Relaxed structures: Fm-3m TiN(100) on R-3m SrCN2(01-12)

12 cells of TiN(100) on 5 of SrCN2(01-12), with [01-3] along [20-2-1]; the film is strained by +3.4% and −1.6% in the plane and −0.1% along its normal. The learned potential PET-MAD placed the film on the substrate, for up to three pairs of terminations. DFT then relaxed up to 6 Å on each side of the interface, with the rest of the substrate held and the rest of the film rigid, and the same atoms of each slab alone.

The strained slab of Fm-3m TiN(100) alone (72 N and 72 Ti atoms), relaxed in r2SCAN+rVV10:
144
Lattice="3.9522 5.533 0 -11.8565 11.066 0 0 0 24" pbc="T T F"
N 0.419 2.088 6.703
N -3.534 3.471 6.703
N -0.899 4.854 6.703
N -4.851 6.238 6.703
N 1.736 6.237 6.703
N -2.216 7.62 6.703
N -6.168 9.004 6.703
N -10.12 10.387 6.703
N -3.534 10.387 6.703
N -7.486 11.77 6.703
N -4.851 13.154 6.703
N -8.803 14.537 6.703
Ti -1.558 2.78 6.87
Ti 1.077 4.162 6.871
Ti -2.875 5.546 6.871
Ti 3.712 5.545 6.871
Ti -6.827 6.928 6.87
Ti -0.24 6.928 6.871
Ti -4.193 8.312 6.871
Ti -8.145 9.695 6.871
Ti -1.558 9.695 6.87
Ti -5.51 11.079 6.87
Ti -9.462 12.462 6.87
Ti -6.827 13.845 6.871
N -1.557 2.779 8.837
N 1.077 4.163 8.837
N -2.875 5.546 8.837
N 3.712 5.546 8.837
N -6.827 6.929 8.837
N -0.24 6.929 8.837
N -4.192 8.312 8.837
N -8.144 9.696 8.837
N -1.558 9.695 8.837
N -5.51 11.079 8.837
N -9.462 12.462 8.837
N -6.827 13.846 8.837
Ti 0.419 2.088 8.874
Ti -3.533 3.472 8.874
Ti -0.899 4.853 8.874
Ti -4.851 6.237 8.874
Ti 1.736 6.239 8.874
Ti -2.216 7.622 8.874
Ti -6.168 9.004 8.874
Ti -10.12 10.387 8.874
Ti -3.533 10.388 8.874
Ti -7.485 11.772 8.874
Ti -4.851 13.153 8.874
Ti -8.803 14.536 8.874
Ti -1.557 2.78 10.926
Ti 1.077 4.162 10.926
Ti -2.875 5.545 10.926
Ti 3.713 5.546 10.925
Ti -6.827 6.929 10.926
Ti -0.24 6.929 10.925
Ti -4.192 8.312 10.926
Ti -8.144 9.696 10.926
Ti -1.557 9.696 10.926
Ti -5.509 11.079 10.926
Ti -9.461 12.463 10.926
Ti -6.827 13.845 10.926
N 0.419 2.088 10.977
N -3.534 3.471 10.977
N -0.899 4.854 10.977
N -4.851 6.237 10.977
N 1.736 6.237 10.977
N -2.216 7.621 10.977
N -6.168 9.004 10.977
N -10.12 10.387 10.977
N -3.534 10.387 10.977
N -7.486 11.771 10.977
N -4.851 13.154 10.977
N -8.803 14.537 10.977
N -1.556 2.78 13.041
N 1.079 4.163 13.041
N -2.873 5.547 13.041
N 3.714 5.547 13.041
N -6.825 6.93 13.041
N -0.238 6.93 13.041
N -4.191 8.313 13.041
N -8.143 9.697 13.041
N -1.556 9.697 13.041
N -5.508 11.08 13.041
N -9.46 12.463 13.041
N -6.825 13.846 13.041
Ti 0.418 2.088 13.069
Ti -3.534 3.472 13.069
Ti -0.899 4.855 13.069
Ti -4.851 6.238 13.069
Ti 1.736 6.238 13.069
Ti -2.217 7.622 13.069
Ti -6.169 9.005 13.069
Ti -10.121 10.388 13.069
Ti -3.534 10.388 13.069
Ti -7.486 11.771 13.069
Ti -4.851 13.155 13.069
Ti -8.804 14.538 13.069
Ti -1.558 2.779 15.145
Ti 1.076 4.163 15.145
Ti -2.876 5.546 15.145
Ti 3.711 5.546 15.145
Ti -6.828 6.929 15.145
Ti -0.241 6.929 15.145
Ti -4.193 8.312 15.145
Ti -8.145 9.696 15.145
Ti -1.558 9.696 15.145
Ti -5.511 11.079 15.145
Ti -9.463 12.462 15.145
Ti -6.828 13.845 15.145
N 0.419 2.088 15.165
N -3.533 3.471 15.165
N -0.898 4.854 15.165
N -4.85 6.238 15.165
N 1.737 6.238 15.165
N -2.215 7.621 15.165
N -6.168 9.004 15.165
N -10.12 10.387 15.165
N -3.533 10.387 15.165
N -7.485 11.771 15.165
N -4.85 13.154 15.165
N -8.802 14.537 15.165
Ti 0.419 2.087 17.137
Ti -3.533 3.47 17.137
Ti -0.898 4.853 17.137
Ti -4.85 6.236 17.137
Ti 1.737 6.236 17.137
Ti -2.216 7.62 17.137
Ti -6.168 9.003 17.137
Ti -10.12 10.386 17.137
Ti -3.533 10.386 17.137
Ti -7.485 11.769 17.137
Ti -4.85 13.153 17.137
Ti -8.803 14.536 17.137
N -1.555 2.782 17.311
N 1.08 4.165 17.311
N -2.872 5.548 17.311
N 3.715 5.548 17.311
N -6.824 6.931 17.311
N -0.238 6.931 17.311
N -4.19 8.315 17.311
N -8.142 9.698 17.311
N -1.555 9.698 17.311
N -5.507 11.081 17.311
N -9.459 12.464 17.311
N -6.825 13.848 17.311
